Relaxed structures: P-3m1 TiSe2(0001) on P-4m2 AlInAs2(100) [zincblende (110)]

12 cells of TiSe2(0001) on 5 of AlInAs2(100), with [1-210] along [02-1]; the film is strained by −2.2% and −4.5% in the plane and +2.4% along its normal. The learned potential PET-MAD placed the film on the substrate, for up to three pairs of terminations. DFT then relaxed up to 6 Å on each side of the interface, with the rest of the substrate held and the rest of the film rigid, and the same atoms of each slab alone.

The interface (30 Al, 60 As, 30 In, 48 Se and 24 Ti atoms), relaxed in r2SCAN+rVV10:
192
Lattice="-8.2796 5.8982 0 -4.1398 -11.7964 0 0 0 50.4" pbc="T T F"
As -4.144 -10.325 7.472
As -8.284 -4.427 7.472
As -4.144 -4.427 7.472
As -8.284 1.471 7.472
As -4.144 1.471 7.472
Al -6.213 -9.241 8.215
Al -10.353 -3.343 8.215
Al -6.213 -3.343 8.215
Al -2.074 -3.343 8.215
Al -6.213 2.555 8.215
In -4.138 -11.762 9.704
In -8.278 -5.864 9.704
In -4.138 -5.864 9.704
In -8.278 0.035 9.704
In -4.138 0.035 9.704
As -6.209 -7.475 9.883
As -10.349 -1.577 9.883
As -6.209 -1.577 9.883
As -2.07 -1.577 9.883
As -6.209 4.321 9.883
As -4.14 -10.22 11.869
Al -6.21 -8.864 11.925
As -8.28 -4.322 11.869
As -4.14 -4.322 11.869
Al -10.35 -2.966 11.925
Al -6.21 -2.966 11.925
Al -2.07 -2.966 11.925
As -8.28 1.577 11.869
As -4.14 1.577 11.869
Al -6.21 2.933 11.925
As -6.21 -7.499 13.968
In -8.28 -5.898 13.968
In -4.14 -5.898 13.968
As -10.35 -1.601 13.968
As -6.21 -1.601 13.968
As -2.07 -1.601 13.968
In -8.28 0 13.968
In -4.14 0 13.968
In 0 0 13.968
As -6.21 4.297 13.968
As -4.14 -10.195 16.038
Al -6.21 -8.847 16.038
As -8.28 -4.297 16.038
As -4.14 -4.297 16.038
Al -10.35 -2.949 16.038
Al -6.21 -2.949 16.038
Al -2.07 -2.949 16.038
As -8.28 1.601 16.038
As -4.14 1.601 16.038
Al -6.21 2.949 16.038
As -6.21 -7.499 18.107
In -8.28 -5.898 18.107
In -4.14 -5.898 18.107
As -10.35 -1.601 18.107
As -6.21 -1.601 18.107
As -2.07 -1.601 18.107
In -8.28 0 18.107
In -4.14 0 18.107
In 0 0 18.107
As -6.21 4.297 18.107
As -4.14 -10.195 20.177
Al -6.21 -8.847 20.177
As -8.28 -4.297 20.177
As -4.14 -4.297 20.177
Al -10.35 -2.949 20.177
Al -6.21 -2.949 20.177
Al -2.07 -2.949 20.177
As -8.28 1.601 20.177
As -4.14 1.601 20.177
Al -6.21 2.949 20.177
As -6.21 -7.499 22.247
In -8.28 -5.898 22.247
In -4.14 -5.898 22.247
As -10.35 -1.601 22.247
As -6.21 -1.601 22.247
As -2.07 -1.601 22.247
In -8.28 0 22.247
In -4.14 0 22.247
In 0 0 22.247
As -6.21 4.297 22.247
As -4.14 -10.195 24.317
Al -6.21 -8.847 24.317
As -8.28 -4.297 24.317
As -4.14 -4.297 24.317
Al -10.35 -2.949 24.317
Al -6.21 -2.949 24.317
Al -2.07 -2.949 24.317
As -8.28 1.601 24.317
As -4.14 1.601 24.317
Al -6.21 2.949 24.317
In -4.139 -11.789 26.391
As -6.207 -7.516 26.389
In -8.276 -5.905 26.376
In -4.143 -5.9 26.379
As -10.352 -1.609 26.379
As -6.208 -1.603 26.375
As -2.066 -1.602 26.374
In -8.282 0 26.384
In -4.137 0.004 26.384
As -6.211 4.291 26.379
As -4.144 -10.19 28.497
Al -6.213 -8.822 28.506
As -8.285 -4.278 28.459
As -4.14 -4.276 28.465
Al -10.357 -2.925 28.481
Al -6.214 -2.922 28.473
Al -2.069 -2.916 28.473
As -8.283 1.621 28.471
As -4.145 1.618 28.477
Al -6.216 2.979 28.484
In -8.292 -6.273 30.104
In -4.134 -6.269 30.114
In -8.288 -0.363 30.135
In -4.144 -0.378 30.124
In -8.279 5.522 30.177
As -6.223 -1.794 30.643
As -6.214 -7.673 30.673
As -10.345 -1.801 30.657
As -2.078 -1.817 30.666
As -6.206 4.083 30.669
Se -3.166 -7.748 33.749
Se -8.986 -7.253 33.733
Se -5.884 -5.774 33.745
Se -11.78 -5.288 33.694
Se -2.801 -4.3 33.717
Se -8.655 -3.814 33.688
Se -8.32 -0.367 33.687
Se -5.192 1.098 33.699
Se -7.984 3.073 33.703
Se -6.238 -9.227 33.754
Se -5.531 -2.345 33.766
Se -2.451 -0.854 33.784
Ti -5.112 -7.587 35.328
Ti -7.867 -5.611 35.295
Ti -4.76 -4.142 35.332
Ti -10.622 -3.638 35.274
Ti -1.654 -2.666 35.311
Ti -7.508 -2.177 35.269
Ti -4.421 -0.704 35.321
Ti -10.288 -0.209 35.281
Ti -1.318 0.774 35.333
Ti -7.174 1.278 35.261
Ti -4.06 2.74 35.298
Ti -6.823 4.703 35.271
Se -9.836 -5.458 36.842
Se -9.474 -2.02 36.835
Se -6.398 -0.533 36.848
Se -9.127 1.41 36.848
Se -6.039 2.892 36.839
Se -4.288 -9.396 36.877
Se -7.075 -7.419 36.875
Se -3.951 -5.949 36.881
Se -6.736 -3.978 36.866
Se -3.606 -2.511 36.888
Se -0.493 -1.042 36.867
Se -3.28 0.939 36.89
Se -6.344 -9.244 39.981
Se -3.239 -7.77 39.981
Se -9.104 -7.278 39.981
Se -5.999 -5.803 39.981
Se -11.864 -5.312 39.981
Se -2.894 -4.329 39.981
Se -8.759 -3.838 39.981
Se -5.654 -2.363 39.981
Se -2.549 -0.888 39.981
Se -8.414 -0.397 39.981
Se -5.309 1.078 39.981
Se -8.069 3.044 39.981
Ti -5.203 -7.623 41.545
Ti -7.963 -5.657 41.545
Ti -4.858 -4.182 41.545
Ti -10.723 -3.691 41.545
Ti -1.753 -2.708 41.545
Ti -7.618 -2.216 41.545
Ti -4.513 -0.742 41.545
Ti -10.378 -0.25 41.545
Ti -1.409 0.733 41.545
Ti -7.273 1.224 41.545
Ti -4.168 2.699 41.545
Ti -6.928 4.665 41.545
Se -4.405 -9.422 43.109
Se -7.165 -7.456 43.109
Se -4.06 -5.981 43.109
Se -9.925 -5.49 43.109
Se -6.82 -4.015 43.109
Se -3.715 -2.541 43.109
Se -9.58 -2.049 43.109
Se -0.61 -1.066 43.109
Se -6.475 -0.575 43.109
Se -3.37 0.9 43.109
Se -9.235 1.391 43.109
Se -6.13 2.866 43.109

The strained slab of P-3m1 TiSe2(0001) alone (48 Se and 24 Ti atoms), relaxed in r2SCAN+rVV10:
72
Lattice="-8.2796 5.8982 0 -4.1398 -11.7964 0 0 0 22.4" pbc="T T F"
Se -6.235 -9.216 6.463
Se -3.13 -7.741 6.463
Se -8.996 -7.251 6.463
Se -5.891 -5.775 6.463
Se -11.755 -5.285 6.463
Se -2.785 -4.301 6.464
Se -8.65 -3.809 6.463
Se -5.545 -2.335 6.464
Se -2.441 -0.861 6.463
Se -8.305 -0.369 6.464
Se -5.201 1.106 6.464
Se -7.961 3.071 6.464
Ti -5.096 -7.577 8.035
Ti -7.855 -5.61 8.036
Ti -4.751 -4.135 8.037
Ti -10.615 -3.644 8.036
Ti -1.644 -2.662 8.037
Ti -7.511 -2.168 8.037
Ti -4.404 -0.695 8.037
Ti -10.272 -0.203 8.036
Ti -1.3 0.779 8.035
Ti -7.165 1.271 8.038
Ti -4.061 2.745 8.036
Ti -6.82 4.712 8.037
Se -4.296 -9.388 9.6
Se -7.056 -7.422 9.6
Se -3.951 -5.948 9.601
Se -9.816 -5.456 9.601
Se -6.711 -3.982 9.601
Se -3.607 -2.507 9.602
Se -9.471 -2.015 9.601
Se -0.501 -1.032 9.601
Se -6.366 -0.541 9.602
Se -3.261 0.934 9.601
Se -9.126 1.426 9.602
Se -6.02 2.9 9.601
Se -6.259 -9.226 12.68
Se -3.154 -7.751 12.68
Se -9.019 -7.26 12.68
Se -5.914 -5.785 12.68
Se -11.779 -5.293 12.68
Se -2.809 -4.311 12.68
Se -8.674 -3.819 12.68
Se -5.569 -2.344 12.68
Se -2.464 -0.87 12.68
Se -8.329 -0.378 12.68
Se -5.224 1.096 12.68
Se -7.984 3.062 12.68
Ti -5.118 -7.604 14.244
Ti -7.878 -5.638 14.244
Ti -4.773 -4.164 14.244
Ti -10.638 -3.672 14.244
Ti -1.669 -2.689 14.244
Ti -7.533 -2.198 14.244
Ti -4.428 -0.723 14.244
Ti -10.293 -0.232 14.244
Ti -1.324 0.751 14.244
Ti -7.188 1.243 14.244
Ti -4.083 2.717 14.244
Ti -6.843 4.684 14.244
Se -4.32 -9.403 15.808
Se -7.08 -7.437 15.808
Se -3.975 -5.963 15.808
Se -9.84 -5.471 15.808
Se -6.735 -3.997 15.808
Se -3.63 -2.522 15.808
Se -9.495 -2.031 15.808
Se -0.526 -1.048 15.808
Se -6.39 -0.556 15.808
Se -3.285 0.918 15.808
Se -9.15 1.41 15.808
Se -6.045 2.885 15.808

The interface (30 Al, 60 As, 30 In, 48 Se and 24 Ti atoms), relaxed in r2SCAN+rVV10:
192
Lattice="-8.2796 5.8982 0 -4.1398 -11.7964 0 0 0 50.4" pbc="T T F"
As -6.212 -7.72 7.421
As -10.351 -1.822 7.421
As -6.212 -1.822 7.421
As -2.072 -1.822 7.421
As -6.212 4.077 7.421
In -8.281 -6.338 8.076
In -4.142 -6.338 8.076
In -8.281 -0.44 8.076
In -4.142 -0.44 8.076
In -8.281 5.458 8.076
Al -6.208 -8.849 9.603
Al -10.348 -2.951 9.603
Al -6.208 -2.951 9.603
Al -2.068 -2.951 9.603
Al -6.208 2.947 9.603
As -4.139 -10.197 9.667
As -8.278 -4.299 9.667
As -4.139 -4.299 9.667
As -8.278 1.599 9.667
As -4.139 1.6 9.667
As -6.206 -7.53 11.725
As -10.346 -1.632 11.725
As -6.206 -1.632 11.725
As -2.066 -1.631 11.725
As -6.206 4.267 11.725
In -8.275 -5.912 11.763
In -4.136 -5.912 11.763
In -8.275 -0.014 11.763
In -4.136 -0.014 11.763
In -8.275 5.884 11.763
As -4.14 -10.195 13.808
Al -6.21 -8.847 13.808
As -8.28 -4.297 13.808
As -4.14 -4.297 13.808
Al -10.35 -2.949 13.808
Al -6.21 -2.949 13.808
Al -2.07 -2.949 13.808
As -8.28 1.601 13.808
As -4.14 1.601 13.808
Al -6.21 2.949 13.808
As -6.21 -7.499 15.878
In -8.28 -5.898 15.878
In -4.14 -5.898 15.878
As -10.35 -1.601 15.878
As -6.21 -1.601 15.878
As -2.07 -1.601 15.878
In -8.28 0 15.878
In -4.14 0 15.878
In 0 0 15.878
As -6.21 4.297 15.878
As -4.14 -10.195 17.948
Al -6.21 -8.847 17.948
As -8.28 -4.297 17.948
As -4.14 -4.297 17.948
Al -10.35 -2.949 17.948
Al -6.21 -2.949 17.948
Al -2.07 -2.949 17.948
As -8.28 1.601 17.948
As -4.14 1.601 17.948
Al -6.21 2.949 17.948
As -6.21 -7.499 20.018
In -8.28 -5.898 20.018
In -4.14 -5.898 20.018
As -10.35 -1.601 20.018
As -6.21 -1.601 20.018
As -2.07 -1.601 20.018
In -8.28 0 20.018
In -4.14 0 20.018
In 0 0 20.018
As -6.21 4.297 20.018
As -4.14 -10.195 22.088
Al -6.21 -8.847 22.088
As -8.28 -4.297 22.088
As -4.14 -4.297 22.088
Al -10.35 -2.949 22.088
Al -6.21 -2.949 22.088
Al -2.07 -2.949 22.088
As -8.28 1.601 22.088
As -4.14 1.601 22.088
Al -6.21 2.949 22.088
As -6.21 -7.499 24.158
In -8.28 -5.898 24.158
In -4.14 -5.898 24.158
As -10.35 -1.601 24.158
As -6.21 -1.601 24.158
As -2.07 -1.601 24.158
In -8.28 0 24.158
In -4.14 0 24.158
In 0 0 24.158
As -6.21 4.297 24.158
Al -6.215 -8.863 26.199
Al -10.357 -2.961 26.2
Al -6.216 -2.957 26.205
Al -2.073 -2.956 26.204
Al -6.215 2.943 26.206
As -4.144 -10.226 26.264
As -8.286 -4.318 26.253
As -4.144 -4.316 26.252
As -8.283 1.58 26.255
As -4.147 1.575 26.259
As -6.22 -7.469 28.245
As -10.35 -1.566 28.245
As -6.219 -1.571 28.259
As -2.078 -1.573 28.26
As -6.217 4.322 28.266
In -4.147 -11.763 28.432
In -8.286 -5.862 28.407
In -4.149 -5.868 28.4
In -8.283 0.044 28.416
In -4.151 0.036 28.421
Al -6.229 -9.225 29.925
Al -10.351 -3.325 29.919
Al -6.221 -3.332 29.938
Al -2.078 -3.345 29.925
Al -6.218 2.555 29.943
As -4.15 -10.298 30.645
As -8.286 -4.438 30.642
As -4.154 -4.445 30.633
As -8.291 1.455 30.664
As -4.144 1.454 30.661
Se -9.562 -7.583 33.748
Se -6.447 -6.109 33.74
Se -6.109 -2.67 33.73
Se -2.985 -1.197 33.743
Se -6.781 -9.548 33.755
Se -3.675 -8.077 33.766
Se -12.301 -5.626 33.803
Se -3.321 -4.635 33.8
Se -9.225 -4.142 33.795
Se -8.866 -0.702 33.767
Se -5.777 0.773 33.755
Se -8.514 2.748 33.802
Ti -5.65 -7.906 35.33
Ti -8.407 -5.941 35.328
Ti -5.299 -4.472 35.317
Ti -8.075 -2.505 35.335
Ti -4.962 -1.022 35.307
Ti -1.851 0.442 35.33
Ti -4.615 2.411 35.315
Ti -2.544 -6.439 35.356
Ti -11.18 -3.986 35.365
Ti -2.206 -2.996 35.359
Ti -7.724 0.934 35.353
Ti -7.38 4.377 35.373
Se -4.867 -9.714 36.908
Se -7.617 -7.759 36.887
Se -4.518 -6.279 36.9
Se -10.36 -5.791 36.921
Se -7.261 -4.316 36.889
Se -4.181 -2.832 36.892
Se -10.024 -2.345 36.921
Se -1.068 -1.36 36.924
Se -6.913 -0.883 36.896
Se -3.823 0.598 36.88
Se -9.68 1.091 36.922
Se -6.566 2.561 36.91
Se -4.142 -11.542 40.027
Se -6.902 -9.576 40.027
Se -3.797 -8.101 40.027
Se -9.662 -7.61 40.027
Se -6.557 -6.135 40.027
Se -3.452 -4.661 40.027
Se -9.317 -4.169 40.027
Se -6.212 -2.695 40.027
Se -3.107 -1.22 40.027
Se -8.972 -0.729 40.027
Se -5.867 0.746 40.027
Se -8.627 2.712 40.027
Ti -5.761 -7.955 41.591
Ti -2.657 -6.48 41.591
Ti -8.521 -5.989 41.591
Ti -5.416 -4.514 41.591
Ti -11.281 -4.023 41.591
Ti -2.312 -3.04 41.591
Ti -8.176 -2.548 41.591
Ti -5.071 -1.074 41.591
Ti -1.966 0.401 41.591
Ti -7.831 0.893 41.591
Ti -4.726 2.367 41.591
Ti -7.486 4.333 41.591
Se -4.963 -9.754 43.155
Se -7.723 -7.788 43.155
Se -4.618 -6.313 43.155
Se -10.483 -5.822 43.155
Se -7.378 -4.347 43.155
Se -4.273 -2.872 43.155
Se -10.138 -2.381 43.155
Se -1.168 -1.398 43.155
Se -7.033 -0.906 43.155
Se -3.928 0.568 43.155
Se -9.793 1.06 43.155
Se -6.688 2.534 43.155
